Relaxed point defects in LiO (P63/mmc)

Each is one defect in a periodic cell, named by the atoms that it adds and removes. Nearby atoms may have rearranged, and its site needn't be the most stable one. Unless it was free, the lattice is the bulk crystal's, which may come from another functional.

One O vacancy (Li48O47, charge -4), loosely relaxed in r2SCAN:
95
Lattice="3.1118 5.3899 -7.5955 -6.2237 0 -7.5955 -3.1118 5.3899 7.5955" pbc="T T T"
Li -3.133 5.305 -11.486
O -1.571 4.52 -10.277
O -4.636 4.407 -10.231
Li -4.537 6.307 -9.839
Li -3.113 3.58 -9.457
Li -1.624 6.314 -9.462
O -3.133 7.189 -8.864
O -4.613 4.476 -8.701
O -1.55 4.489 -8.741
Li -4.535 7.983 -7.764
Li -3.22 5.546 -7.676
Li -1.705 8.036 -7.678
Li -4.807 2.746 -7.573
Li -1.566 2.713 -7.592
Li -6.198 5.321 -7.604
Li 0.039 5.45 -7.635
O -6.279 3.594 -6.867
O 1.518 6.291 -6.938
O -4.655 0.877 -6.464
O -3.131 3.592 -6.495
O -0.041 3.587 -6.536
O -1.565 6.313 -6.474
O -4.679 6.258 -6.388
O -6.29 9.003 -6.387
O -3.139 8.967 -6.432
Li -3.122 1.791 -5.756
Li -4.703 9.861 -5.754
Li -5.007 4.281 -5.663
Li -1.562 4.53 -5.736
Li 1.57 4.923 -5.672
Li 0.327 7.06 -5.695
Li -6.228 7.169 -5.719
Li -3.111 7.165 -5.699
Li -6.47 1.953 -5.594
O -3.098 3.591 -4.964
O 0.03 3.627 -5.009
O -4.638 0.871 -4.932
O -4.658 6.268 -4.856
O -1.523 6.308 -4.938
O -6.235 8.959 -4.861
O -3.111 8.97 -4.898
O -6.187 3.511 -4.26
O 1.634 6.358 -4.318
Li -4.586 2.689 -3.937
Li -3.091 0.027 -3.818
Li -1.532 2.704 -3.817
Li 1.529 2.733 -3.835
Li -3.14 5.357 -3.829
Li -4.68 8.061 -3.799
Li -1.472 8.059 -3.833
Li 1.494 8.125 -3.786
Li -6.19 5.3 -3.686
Li 0.081 5.43 -3.737
O 0.017 1.759 -2.879
O -3.209 1.81 -2.81
O -1.601 4.524 -2.802
O -1.566 9.821 -2.798
O -6.187 7.169 -2.652
O -3.126 7.2 -2.668
O -7.799 4.494 -2.483
O -4.645 4.515 -2.468
O -0.011 7.189 -2.48
Li -6.197 3.42 -2.28
Li -3.116 3.592 -1.887
Li -7.768 6.295 -1.899
Li -1.575 6.315 -1.859
Li -3.113 8.997 -1.943
Li -4.635 6.278 -1.814
Li -0.009 8.991 -1.803
Li -1.559 0.91 -1.697
Li 0.017 3.637 -1.717
O -3.156 1.808 -1.272
O 0.037 1.818 -1.347
O -1.572 4.519 -1.257
O -1.588 9.872 -1.255
O -6.202 7.165 -1.114
O -3.125 7.23 -1.128
O -7.864 4.551 -0.951
O -4.575 4.547 -0.933
O -0.097 7.233 -0.944
Li -0.05 0.136 0.025
Li -1.465 2.647 -0.002
Li -6.236 5.299 -0.022
Li -3.016 5.301 0.093
Li -1.568 8.177 0.067
O -4.665 6.275 1.104
O -1.564 6.293 1.129
O -3.108 3.585 1.184
Li -4.653 4.46 1.883
Li -3.093 7.188 1.898
Li -1.254 4.276 1.979
O -4.663 6.301 2.636
O -3.093 3.605 2.712
O -1.553 6.244 2.662
Li -3.099 5.359 3.777

One O vacancy (Li48O47, charge -3, atomic moments summing to 0.9 μB), relaxed in r2SCAN:
95
Lattice="3.1118 5.3899 -7.5955 -6.2237 0 -7.5955 -3.1118 5.3899 7.5955" pbc="T T T"
Li -3.127 5.3 -11.478
O -1.578 4.516 -10.269
O -4.65 4.452 -10.223
Li -4.579 6.316 -9.72
Li -3.125 3.591 -9.453
Li -1.618 6.306 -9.454
O -3.129 7.187 -8.861
O -4.656 4.471 -8.693
O -1.556 4.489 -8.733
Li -3.197 5.544 -7.669
Li -4.526 7.992 -7.738
Li -1.707 8.023 -7.682
Li -4.773 2.714 -7.565
Li -1.559 2.716 -7.59
Li -6.192 5.325 -7.604
Li 0.064 5.46 -7.624
O -6.236 3.58 -6.788
O 1.55 6.313 -6.849
O -4.659 0.881 -6.458
O -3.117 3.593 -6.478
O -0.011 3.601 -6.516
O -1.541 6.313 -6.455
O -4.669 6.262 -6.399
O -6.275 8.996 -6.408
O -3.126 8.973 -6.434
Li -3.117 1.786 -5.748
Li -4.91 4.338 -5.67
Li -1.556 4.526 -5.733
Li 1.557 4.834 -5.675
Li 0.25 7.082 -5.701
Li -6.218 7.171 -5.717
Li -3.105 7.167 -5.693
Li -4.696 9.86 -5.747
Li -6.44 1.898 -5.613
O 0.022 3.616 -4.985
O -4.646 0.877 -4.925
O -3.096 3.588 -4.947
O -4.66 6.26 -4.867
O -1.526 6.303 -4.919
O -6.237 8.961 -4.88
O -3.115 8.971 -4.9
O -6.211 3.509 -4.351
O 1.627 6.332 -4.378
Li -4.588 2.702 -3.925
Li -3.112 0.013 -3.822
Li -1.539 2.701 -3.832
Li 1.542 2.73 -3.838
Li -3.124 5.365 -3.815
Li -4.682 8.064 -3.796
Li -1.498 8.072 -3.821
Li 1.479 8.115 -3.808
Li -6.205 5.312 -3.72
Li 0.066 5.434 -3.75
O -3.193 1.798 -2.776
O 0.014 1.782 -2.849
O -1.581 4.506 -2.751
O -1.569 9.856 -2.761
O -6.204 7.181 -2.652
O -3.125 7.2 -2.662
O -7.799 4.5 -2.523
O -4.639 4.512 -2.529
O -0.025 7.206 -2.522
Li -6.207 3.456 -2.176
Li -3.118 3.584 -1.881
Li -7.781 6.301 -1.904
Li -1.571 6.307 -1.86
Li -3.118 8.996 -1.924
Li -1.567 0.901 -1.828
Li -0.004 3.616 -1.818
Li -4.652 6.284 -1.838
Li -0.004 8.996 -1.815
O 0.005 1.808 -1.315
O -3.145 1.799 -1.241
O -1.578 4.511 -1.213
O -1.582 9.872 -1.223
O -6.215 7.176 -1.114
O -3.124 7.215 -1.123
O -7.837 4.539 -0.991
O -4.618 4.524 -0.996
O -0.061 7.215 -0.989
Li -0.049 0.111 0.023
Li -1.476 2.658 0.004
Li -6.24 5.319 -0.023
Li -3.053 5.328 0.068
Li -1.553 8.149 0.058
O -4.658 6.279 1.102
O -1.552 6.277 1.13
O -3.089 3.596 1.169
Li -4.65 4.459 1.879
Li -3.089 7.188 1.895
Li -1.312 4.329 1.953
O -4.66 6.29 2.635
O -3.099 3.6 2.699
O -1.549 6.251 2.663
Li -3.094 5.369 3.766

One interstitial O atom (Li48O49, charge -2), loosely relaxed in r2SCAN:
97
Lattice="3.1118 5.3899 -7.5955 -6.2237 0 -7.5955 -3.1118 5.3899 7.5955" pbc="T T T"
Li -3.163 5.354 -11.357
O -1.56 4.487 -10.303
O -4.67 4.441 -10.115
O -3.058 7.224 -10.088
Li -4.676 6.306 -9.903
Li -1.536 6.289 -9.527
Li -3.152 3.548 -9.426
O -1.595 4.45 -8.772
O -4.688 4.39 -8.581
O -2.997 7.209 -8.552
Li -0.086 5.176 -7.77
Li -6.171 5.404 -7.595
Li -3.185 5.424 -7.588
Li -4.633 8.008 -7.607
Li -4.826 2.599 -7.529
Li -1.37 7.933 -7.503
O 0.797 6.366 -6.833
O -4.517 0.883 -6.516
O -3.094 3.615 -6.483
O -0.008 3.561 -6.542
O -6.223 8.967 -6.459
O -6.185 3.661 -6.396
O -4.691 6.308 -6.416
O -1.711 6.295 -6.398
O -3.116 8.996 -6.447
Li -3.08 1.839 -5.724
Li -4.631 4.509 -5.7
Li -1.512 4.54 -5.72
Li 1.564 4.966 -5.699
Li -6.237 7.208 -5.71
Li -3.147 7.232 -5.678
Li -4.694 9.917 -5.709
Li -6.384 1.743 -5.402
Li 0.163 7.13 -5.353
O -4.639 0.943 -4.991
O 0.04 3.639 -5.016
O -6.187 3.634 -4.863
O -3.06 3.634 -4.948
O -4.673 6.313 -4.885
O -1.571 6.328 -4.873
O -6.227 9.015 -4.93
O -3.137 9.035 -4.911
O 1.575 6.35 -4.326
Li -3.114 0.076 -3.866
Li 1.552 2.784 -3.887
Li -4.635 2.73 -3.817
Li -1.524 2.686 -3.849
Li -6.196 5.386 -3.806
Li -3.065 5.413 -3.799
Li 0.046 5.381 -3.762
Li -4.702 8.113 -3.809
Li -1.57 8.107 -3.798
Li -7.729 2.73 -3.703
O -3.132 1.847 -2.888
O 0.074 1.839 -2.909
O -1.56 9.881 -2.758
O -7.754 4.497 -2.679
O -4.635 4.511 -2.667
O -1.54 4.498 -2.664
O -6.181 7.179 -2.69
O -3.109 7.184 -2.678
O -0.066 7.234 -2.526
Li -7.753 6.307 -1.998
Li -3.114 8.96 -1.981
Li -1.535 0.866 -1.857
Li -3.082 3.563 -1.942
Li -0.006 3.553 -1.901
Li -4.644 6.281 -1.91
Li 0.009 8.99 -1.916
Li -6.134 3.584 -1.808
Li -1.553 6.291 -1.848
O 0.019 1.742 -1.36
O -3.079 1.748 -1.333
O -7.712 4.451 -1.151
O -6.204 7.139 -1.153
O -1.562 9.822 -1.227
O -4.594 4.497 -1.13
O -1.541 4.476 -1.125
O -3.119 7.189 -1.142
O -0.034 7.218 -0.991
Li -9.163 5.244 -0.12
Li -1.587 2.591 0.021
Li -6.176 5.386 0.003
Li -3.087 5.382 0.007
Li -4.671 8.066 -0.012
Li -1.536 8.135 0.039
O -0.859 0.992 0.726
O -3.116 3.684 1.146
O -4.635 6.297 1.053
O -1.538 6.291 1.104
Li -4.678 4.5 1.877
Li -1.535 4.488 1.893
Li -3.083 7.209 1.866
O -4.649 6.308 2.582
O -1.55 6.294 2.638
O -3.121 3.638 2.68
Li -3.121 5.435 3.734

One interstitial O atom (Li48O49, charge -4), loosely relaxed in r2SCAN:
97
Lattice="3.1118 5.3899 -7.5955 -6.2237 0 -7.5955 -3.1118 5.3899 7.5955" pbc="T T T"
O -4.357 6.44 -12.054
Li -2.962 5.372 -11.41
O -4.704 4.464 -10.225
O -1.614 4.494 -10.209
O -2.987 7.279 -10.243
Li -4.637 6.321 -9.789
Li -3.181 3.555 -9.479
Li -1.508 6.266 -9.49
O -4.77 4.37 -8.701
O -1.649 4.464 -8.679
O -3.124 7.069 -8.746
Li -4.47 8.139 -7.763
Li -6.164 5.411 -7.679
Li -1.579 7.91 -7.68
Li -3.14 5.391 -7.614
Li -6.063 10.666 -7.583
Li -4.771 2.647 -7.54
Li 0.445 5.625 -7.422
O -3.057 3.602 -6.556
O 0.061 3.633 -6.589
O -4.61 6.405 -6.595
O -6.145 3.72 -6.504
O -6.1 9.023 -6.452
O -4.553 0.899 -6.405
O -1.649 6.331 -6.438
Li -1.445 4.552 -5.755
Li -6.16 7.234 -5.78
Li -6.204 1.795 -5.664
Li -3.046 1.815 -5.682
Li 1.594 4.368 -5.664
Li -4.59 4.535 -5.685
Li -3.146 7.442 -5.669
Li -4.423 9.845 -5.659
Li -0.27 7.335 -5.562
O 0.766 5.915 -5.305
O 0.008 3.422 -5.065
O -4.657 6.33 -5.064
O -6.166 3.642 -4.976
O -3.017 3.602 -5.023
O -4.567 0.934 -4.876
O -1.771 6.353 -4.911
O -6.167 9.015 -4.92
O -3.158 8.985 -4.627
Li -1.428 2.599 -3.879
Li -6.07 5.386 -3.886
Li -3.185 5.382 -3.892
Li -7.738 2.802 -3.828
Li -4.591 2.835 -3.833
Li -4.598 8.149 -3.756
Li -3.09 10.684 -3.762
Li -0.032 5.349 -3.732
Li -1.768 8.167 -3.68
O 0.065 1.808 -3.033
O -4.586 4.56 -2.986
O -3.082 1.778 -2.697
O -7.79 4.496 -2.748
O -1.553 4.456 -2.7
O -6.227 7.173 -2.716
O -0.099 7.203 -2.669
O -3.159 7.212 -2.582
O -1.555 9.911 -2.608
Li -6.045 3.757 -2.055
Li -1.345 1.019 -1.978
Li -0.043 3.344 -1.963
Li -3.256 3.653 -2.019
Li -4.713 6.119 -1.979
Li -7.957 6.345 -2
Li -1.629 6.247 -1.895
Li -3.165 9.028 -1.868
Li -0.018 8.984 -1.942
O -3.115 1.829 -1.166
O -7.803 4.474 -1.223
O -1.624 4.478 -1.171
O -6.291 7.153 -1.186
O -3.195 7.085 -1.06
O -0.025 7.171 -1.14
O -1.556 9.798 -1.083
O -0.17 1.661 -0.671
O -5.011 4.27 -0.648
Li -1.607 8.035 -0.055
Li -1.606 2.847 -0.026
Li -6.258 5.535 -0.029
Li -4.632 8.1 0.001
Li -3.319 5.283 0.057
O -1.01 1.205 0.529
O -5.875 3.806 0.608
O -1.493 6.297 1.017
O -4.636 6.362 1.09
O -3.052 3.629 1.191
Li -1.487 4.52 1.862
Li -3.066 7.083 1.926
Li -4.821 4.388 1.991
O -4.666 6.232 2.612
O -1.445 6.277 2.552
O -3.056 3.669 2.721
Li -3.079 5.495 3.743
Li -1.606 7.999 3.744

One interstitial O atom (Li48O49, charge -1, atomic moments summing to 0.9 μB), loosely relaxed in r2SCAN:
97
Lattice="3.1118 5.3899 -7.5955 -6.2237 0 -7.5955 -3.1118 5.3899 7.5955" pbc="T T T"
Li -3.146 5.414 -11.343
Li -4.626 8.068 -11.315
O -1.552 4.489 -10.3
O -4.668 4.468 -10.18
O -3.089 7.204 -10.147
Li -3.134 3.575 -9.469
Li -4.649 6.284 -9.541
Li -1.541 6.292 -9.54
O -1.587 4.455 -8.77
O -4.679 4.456 -8.647
O -3.058 7.188 -8.614
Li -0.112 5.087 -7.72
Li -4.706 2.654 -7.567
Li -6.207 5.388 -7.575
Li -3.138 5.407 -7.566
Li -1.453 8.002 -7.557
Li -4.636 8.054 -7.578
O 0.819 6.41 -6.998
O 2.151 6.26 -6.662
O -4.566 0.897 -6.505
O -3.09 3.616 -6.506
O 0.019 3.56 -6.488
O -6.205 8.95 -6.472
O -3.112 9.002 -6.458
O -6.193 3.629 -6.417
O -4.687 6.302 -6.436
O -1.692 6.301 -6.419
Li -3.077 1.833 -5.71
Li -4.635 4.516 -5.702
Li -1.518 4.535 -5.686
Li 1.575 4.709 -5.66
Li -6.231 7.196 -5.699
Li -3.142 7.229 -5.686
Li -4.68 9.912 -5.689
Li -6.214 1.844 -5.491
Li 0.092 7.157 -5.51
O -4.617 0.933 -4.973
O -3.072 3.635 -4.971
O 0.03 3.622 -4.959
O -6.187 3.654 -4.881
O -4.668 6.314 -4.902
O -1.561 6.324 -4.892
O -6.228 9.005 -4.94
O -3.123 9.024 -4.922
O 1.623 6.339 -4.537
Li -3.096 0.07 -3.858
Li -1.548 2.685 -3.826
Li 1.549 2.73 -3.839
Li -4.634 2.755 -3.813
Li -6.206 5.4 -3.801
Li -3.076 5.428 -3.809
Li -4.696 8.108 -3.815
Li -1.559 8.105 -3.818
Li 0.08 5.418 -3.744
O -3.159 1.864 -2.931
O 0.013 1.804 -2.764
O -7.763 4.489 -2.677
O -4.657 4.522 -2.67
O -1.531 4.506 -2.661
O -6.208 7.191 -2.686
O -3.104 7.183 -2.675
O -1.554 9.872 -2.734
O -0.009 7.195 -2.6
Li -3.096 3.619 -1.956
Li -7.762 6.293 -1.951
Li -3.105 8.959 -1.992
Li -0.002 3.57 -1.899
Li -4.654 6.294 -1.908
Li -1.546 6.294 -1.877
Li 0.014 8.97 -1.928
Li -1.572 0.878 -1.817
Li -6.168 3.588 -1.85
O -3.121 1.834 -1.408
O 0.025 1.764 -1.231
O -1.546 9.818 -1.204
O -7.729 4.463 -1.147
O -4.63 4.507 -1.133
O -1.541 4.492 -1.122
O -6.217 7.167 -1.15
O -3.109 7.189 -1.138
O 0.012 7.186 -1.066
Li -9.16 5.26 -0.087
Li -1.558 2.68 0
Li -6.186 5.391 0.005
Li -3.096 5.386 0.007
Li -4.675 8.058 -0.014
Li -1.525 8.1 0.019
O -3.114 3.658 1.15
O -4.638 6.297 1.072
O -1.542 6.285 1.125
Li -4.669 4.503 1.881
Li -1.547 4.49 1.918
Li -3.088 7.194 1.878
O -4.643 6.307 2.604
O -3.118 3.623 2.685
O -1.551 6.297 2.661
Li -3.129 5.411 3.771

One interstitial O atom (Li48O49, charge -3, atomic moments summing to 0.9 μB), loosely relaxed in r2SCAN:
97
Lattice="3.1118 5.3899 -7.5955 -6.2237 0 -7.5955 -3.1118 5.3899 7.5955" pbc="T T T"
O -4.291 6.498 -12.291
Li -2.966 5.398 -11.426
O -4.715 4.473 -10.299
O -3.059 7.23 -10.273
O -1.61 4.499 -10.205
Li -4.67 6.28 -9.631
Li -3.165 3.577 -9.52
Li -1.522 6.277 -9.512
O -4.762 4.418 -8.77
O -3.118 7.092 -8.764
O -1.62 4.482 -8.673
Li -6.185 5.418 -7.662
Li -1.559 7.918 -7.675
Li -4.464 8.154 -7.745
Li -4.664 2.708 -7.578
Li -3.11 5.409 -7.61
Li -6.051 10.632 -7.581
Li 0.299 5.547 -7.491
O -3.07 3.6 -6.57
O -4.594 6.41 -6.593
O 0.044 3.616 -6.545
O -6.143 3.727 -6.522
O -1.609 6.303 -6.454
O -6.099 9.019 -6.454
O -4.538 0.898 -6.409
Li -6.053 1.901 -5.759
Li -1.507 4.51 -5.761
Li -6.156 7.238 -5.763
Li -3.034 1.806 -5.672
Li 1.594 4.328 -5.677
Li -4.592 4.563 -5.686
Li -3.12 7.435 -5.666
Li -4.41 9.838 -5.653
Li -0.27 7.34 -5.562
O 0.797 5.911 -5.267
O -4.646 6.348 -5.061
O -0.019 3.465 -5.022
O -3.055 3.594 -5.036
O -6.155 3.672 -4.993
O -4.56 0.934 -4.881
O -1.734 6.306 -4.93
O -6.166 9.026 -4.921
O -3.138 8.978 -4.625
Li -6.077 5.386 -3.875
Li -3.201 5.385 -3.877
Li -1.461 2.588 -3.845
Li -7.719 2.798 -3.816
Li -4.6 2.846 -3.842
Li -4.586 8.141 -3.767
Li -3.091 10.671 -3.756
Li -0.122 5.293 -3.723
Li -1.755 8.163 -3.674
O 0.036 1.793 -2.965
O -4.605 4.546 -2.983
O -3.096 1.776 -2.682
O -1.579 4.44 -2.689
O -7.796 4.492 -2.749
O -6.236 7.177 -2.705
O -0.071 7.167 -2.704
O -3.158 7.194 -2.582
O -1.565 9.891 -2.579
Li -1.393 0.98 -1.964
Li -0.06 3.372 -1.951
Li -6.059 3.731 -2.033
Li -3.281 3.655 -2.003
Li -4.719 6.108 -1.971
Li -7.927 6.321 -2.004
Li -0.011 8.97 -1.951
Li -1.632 6.245 -1.891
Li -3.164 9.007 -1.882
O -3.107 1.818 -1.151
O -7.8 4.48 -1.225
O -1.625 4.479 -1.162
O -6.299 7.176 -1.176
O -0.021 7.163 -1.171
O -3.195 7.087 -1.057
O -1.548 9.806 -1.052
O -0.183 1.66 -0.632
O -5.004 4.274 -0.642
Li -1.597 8.028 -0.057
Li -1.636 2.877 -0.014
Li -6.247 5.537 -0.018
Li -4.651 8.083 -0.017
Li -3.307 5.295 0.072
O -0.976 1.227 0.531
O -5.868 3.801 0.608
O -1.499 6.308 1.035
O -4.632 6.357 1.108
O -3.047 3.624 1.2
Li -1.492 4.536 1.88
Li -3.076 7.118 1.913
Li -4.809 4.393 1.989
O -4.653 6.241 2.631
O -1.461 6.306 2.569
O -3.042 3.658 2.73
Li -3.084 5.488 3.744
Li -1.62 8.004 3.778

Li in place of one O atom (Li49O47, charge -1), loosely relaxed in r2SCAN:
96
Lattice="3.1118 5.3899 -7.5955 -6.2237 0 -7.5955 -3.1118 5.3899 7.5955" pbc="T T T"
O -4.391 6.376 -11.737
Li -3.278 4.968 -11.264
Li -2.935 7.182 -11.082
O -1.616 4.479 -10.243
O -4.715 4.372 -10.054
Li -4.653 6.293 -9.698
Li -1.522 6.231 -9.408
Li -3.155 3.522 -9.328
O -3.082 7.188 -9.058
O -1.58 4.452 -8.708
O -4.698 4.408 -8.529
Li -3.15 5.532 -7.701
Li -4.57 7.986 -7.711
Li -1.652 7.997 -7.697
Li -1.526 2.7 -7.571
Li -6.207 5.408 -7.6
Li 0.108 5.402 -7.628
Li 2.952 5.451 -7.618
Li -4.768 2.641 -7.492
O 1.494 6.294 -6.813
O -3.075 3.613 -6.475
O 0.019 3.582 -6.469
O -1.569 6.333 -6.469
O -3.151 9.011 -6.49
O -4.695 0.935 -6.384
O -4.662 6.306 -6.449
O -6.275 9 -6.401
O -6.177 3.526 -6.277
Li -4.616 4.523 -5.76
Li 0.163 7.102 -5.792
Li -6.539 1.611 -5.699
Li -3.07 1.817 -5.726
Li -1.461 4.566 -5.739
Li -6.217 7.184 -5.709
Li -3.097 7.223 -5.71
Li -4.727 9.914 -5.705
Li 1.577 4.836 -5.646
O -2.951 3.676 -4.955
O -3.137 9.016 -4.952
O -4.59 1.013 -4.852
O 0.085 3.643 -4.938
O -4.626 6.293 -4.913
O -1.492 6.351 -4.933
O -6.23 8.917 -4.878
O -6.096 3.57 -4.741
Li -4.304 2.976 -3.921
Li -3.115 0.039 -3.833
Li -1.483 2.721 -3.841
Li -6.205 5.363 -3.778
Li -3.026 5.454 -3.825
Li -4.689 8.066 -3.795
Li -1.58 8.095 -3.815
Li 1.209 8.106 -3.753
Li 0.128 5.487 -3.727
O -3.216 1.818 -2.776
O -0.003 1.777 -2.755
O -1.59 9.861 -2.773
O -3.149 7.18 -2.672
O -7.793 4.443 -2.631
O -4.687 4.479 -2.649
O -1.567 4.488 -2.645
O -6.233 7.147 -2.64
O -0.122 7.214 -2.54
Li -3.114 3.596 -1.862
Li -0.047 3.554 -1.867
Li -7.802 6.265 -1.904
Li -4.675 6.271 -1.878
Li -3.137 8.975 -1.926
Li -1.578 0.884 -1.85
Li -6.236 3.626 -1.806
Li -1.597 6.285 -1.842
Li -0.037 8.986 -1.826
O -3.125 1.803 -1.243
O -0.007 1.774 -1.216
O -1.592 9.853 -1.236
O -7.813 4.483 -1.093
O -4.66 4.486 -1.115
O -1.57 4.482 -1.104
O -6.234 7.127 -1.101
O -3.139 7.182 -1.134
O -0.045 7.193 -1.015
Li -1.599 2.56 -0.048
Li -6.264 5.399 0.028
Li -3.102 5.368 0.038
Li -1.551 8.146 0.067
O -3.104 3.598 1.12
O -4.653 6.286 1.095
O -1.539 6.253 1.145
Li -1.514 4.434 1.917
Li -4.675 4.473 1.862
Li -3.069 7.199 1.899
O -3.124 3.605 2.649
O -4.631 6.304 2.628
O -1.537 6.241 2.68
Li -3.147 5.383 3.77
Li -1.569 8.051 3.793

Li in place of one O atom (Li49O47, charge -3, atomic moments summing to 1.7 μB), loosely relaxed in r2SCAN:
96
Lattice="3.1118 5.3899 -7.5955 -6.2237 0 -7.5955 -3.1118 5.3899 7.5955" pbc="T T T"
Li -3.134 5.096 -11.396
Li -0.055 5.422 -11.366
Li -3.084 7.177 -11.122
O -4.656 4.386 -10.207
O -1.575 4.434 -10.166
Li -4.696 6.268 -9.613
Li -1.516 6.263 -9.503
Li -3.12 3.547 -9.416
O -3.105 7.184 -9.089
O -4.644 4.471 -8.686
O -1.559 4.456 -8.634
Li -3.145 5.495 -7.681
Li -4.557 8.031 -7.702
Li -1.631 8.016 -7.679
Li -6.229 0.126 -7.579
Li -4.798 2.659 -7.574
Li -6.223 5.294 -7.593
Li 0.098 5.445 -7.589
Li -1.6 2.691 -7.524
O -6.246 3.571 -6.768
O 1.577 6.287 -6.799
O -4.682 0.918 -6.704
O 0.003 3.591 -6.49
O -4.655 6.258 -6.458
O -1.54 6.313 -6.47
O -3.142 8.985 -6.466
O -3.114 3.59 -6.436
O -6.231 8.984 -6.418
Li -3.324 1.715 -5.664
Li -6.3 1.803 -5.747
Li -4.883 4.313 -5.687
Li -1.531 4.526 -5.728
Li 0.283 7.084 -5.679
Li -6.207 7.153 -5.727
Li -3.108 7.182 -5.709
Li -4.713 10.081 -5.693
Li 1.607 4.819 -5.648
O 0.056 3.627 -4.962
O -3.046 3.614 -4.912
O -4.648 6.238 -4.924
O -1.515 6.327 -4.935
O -6.233 8.917 -4.895
O -3.154 8.984 -4.932
O -4.747 0.922 -4.43
O -6.196 3.47 -4.32
O 1.672 6.364 -4.281
Li -1.524 2.711 -3.833
Li -4.411 2.851 -3.813
Li -6.216 5.301 -3.753
Li -3.085 5.392 -3.826
Li -4.682 8.059 -3.822
Li -1.555 8.1 -3.823
Li 1.321 8.219 -3.779
Li 0.082 5.439 -3.749
O 0.002 1.791 -2.865
O -3.08 1.849 -2.653
O -1.546 4.534 -2.737
O -6.199 7.148 -2.709
O -3.122 7.191 -2.671
O -1.607 9.869 -2.749
O -7.866 4.52 -2.601
O -4.593 4.531 -2.547
O -0.082 7.239 -2.537
Li -6.223 3.628 -1.984
Li -7.782 6.292 -1.881
Li -4.646 6.291 -1.857
Li -1.579 6.311 -1.863
Li -3.128 8.966 -1.878
Li -1.566 0.897 -1.836
Li -3.076 3.611 -1.833
Li -0.008 3.593 -1.84
Li -0.04 9.009 -1.819
O 0 1.794 -1.337
O -1.556 4.527 -1.201
O -6.206 7.16 -1.173
O -1.595 9.865 -1.212
O -3.118 1.835 -1.127
O -7.81 4.486 -1.078
O -3.119 7.192 -1.13
O -4.634 4.515 -1.017
O -0.039 7.205 -1.009
Li -1.466 2.608 0.006
Li -6.296 5.419 0.014
Li -3.07 5.341 0.078
Li -1.538 8.145 0.079
O -4.676 6.291 1.109
O -1.558 6.279 1.116
O -3.108 3.592 1.172
Li -1.331 4.302 1.948
Li -4.692 4.484 1.873
Li -3.105 7.186 1.897
O -1.55 6.225 2.646
O -4.705 6.313 2.639
O -3.145 3.625 2.697
Li -3.135 5.397 3.764
Li -1.561 8.062 3.76

Li in place of one O atom (Li49O47, charge -2, atomic moments summing to 0.9 μB), loosely relaxed in r2SCAN:
96
Lattice="3.1118 5.3899 -7.5955 -6.2237 0 -7.5955 -3.1118 5.3899 7.5955" pbc="T T T"
Li -3.106 5.083 -11.404
Li -0.054 5.422 -11.356
Li -3.103 7.195 -11.135
O -4.649 4.442 -10.214
O -1.567 4.436 -10.168
Li -4.704 6.264 -9.527
Li -1.522 6.26 -9.514
Li -3.118 3.55 -9.416
O -3.114 7.185 -9.146
O -4.654 4.464 -8.687
O -1.562 4.456 -8.636
Li -3.134 5.481 -7.668
Li -4.568 8.041 -7.681
Li -1.633 8.018 -7.671
Li -6.217 0.09 -7.571
Li -4.759 2.65 -7.568
Li -6.219 5.313 -7.584
Li 0.063 5.432 -7.583
Li -1.602 2.684 -7.528
O -4.692 0.911 -6.679
O -6.23 3.572 -6.688
O 1.575 6.299 -6.68
O 0.009 3.601 -6.479
O -4.655 6.262 -6.465
O -1.544 6.312 -6.465
O -3.141 8.984 -6.464
O -3.114 3.589 -6.436
O -6.234 8.984 -6.436
Li -6.224 1.801 -5.769
Li -3.316 1.713 -5.66
Li -4.815 4.371 -5.703
Li -1.537 4.523 -5.725
Li 1.587 4.707 -5.66
Li 0.177 7.127 -5.704
Li -6.207 7.156 -5.728
Li -3.111 7.187 -5.702
Li -4.701 10.061 -5.705
O -3.044 3.624 -4.913
O 0.045 3.619 -4.948
O -4.649 6.247 -4.929
O -1.522 6.327 -4.929
O -6.228 8.917 -4.912
O -3.155 8.992 -4.928
O -4.754 0.95 -4.445
O -6.212 3.497 -4.446
O 1.652 6.345 -4.448
Li -1.526 2.706 -3.839
Li -4.396 2.856 -3.815
Li -6.219 5.325 -3.767
Li -3.083 5.396 -3.816
Li 0.058 5.426 -3.764
Li -4.675 8.057 -3.819
Li -1.573 8.105 -3.816
O 0.001 1.796 -2.821
O -1.547 4.514 -2.712
O -6.202 7.157 -2.712
O -3.111 7.183 -2.67
O -1.582 9.871 -2.71
O -3.084 1.826 -2.616
O -7.825 4.492 -2.617
O -4.619 4.502 -2.571
O -0.04 7.215 -2.574
Li -1.555 0.893 -1.86
Li -6.22 3.638 -1.906
Li 0 3.586 -1.878
Li -7.778 6.283 -1.866
Li -4.648 6.283 -1.868
Li -1.565 6.298 -1.867
Li -3.122 8.963 -1.868
Li -3.078 3.601 -1.821
Li -0.028 9 -1.82
O 0.001 1.79 -1.292
O -1.543 4.508 -1.175
O -6.208 7.157 -1.176
O -1.582 9.875 -1.174
O -3.099 1.814 -1.09
O -7.806 4.485 -1.089
O -3.111 7.182 -1.13
O -4.636 4.501 -1.039
O -0.025 7.2 -1.043
Li -1.477 2.645 0.026
Li -6.297 5.426 0.019
Li -3.086 5.358 0.064
Li -1.547 8.124 0.066
O -4.683 6.296 1.116
O -1.558 6.274 1.115
O -3.111 3.602 1.157
Li -1.384 4.363 1.933
Li -4.702 4.495 1.87
Li -3.111 7.187 1.897
O -1.556 6.242 2.647
O -4.705 6.315 2.648
O -3.161 3.635 2.681
Li -1.825 2.844 3.786
Li -3.135 5.408 3.764
Li -1.555 8.052 3.76
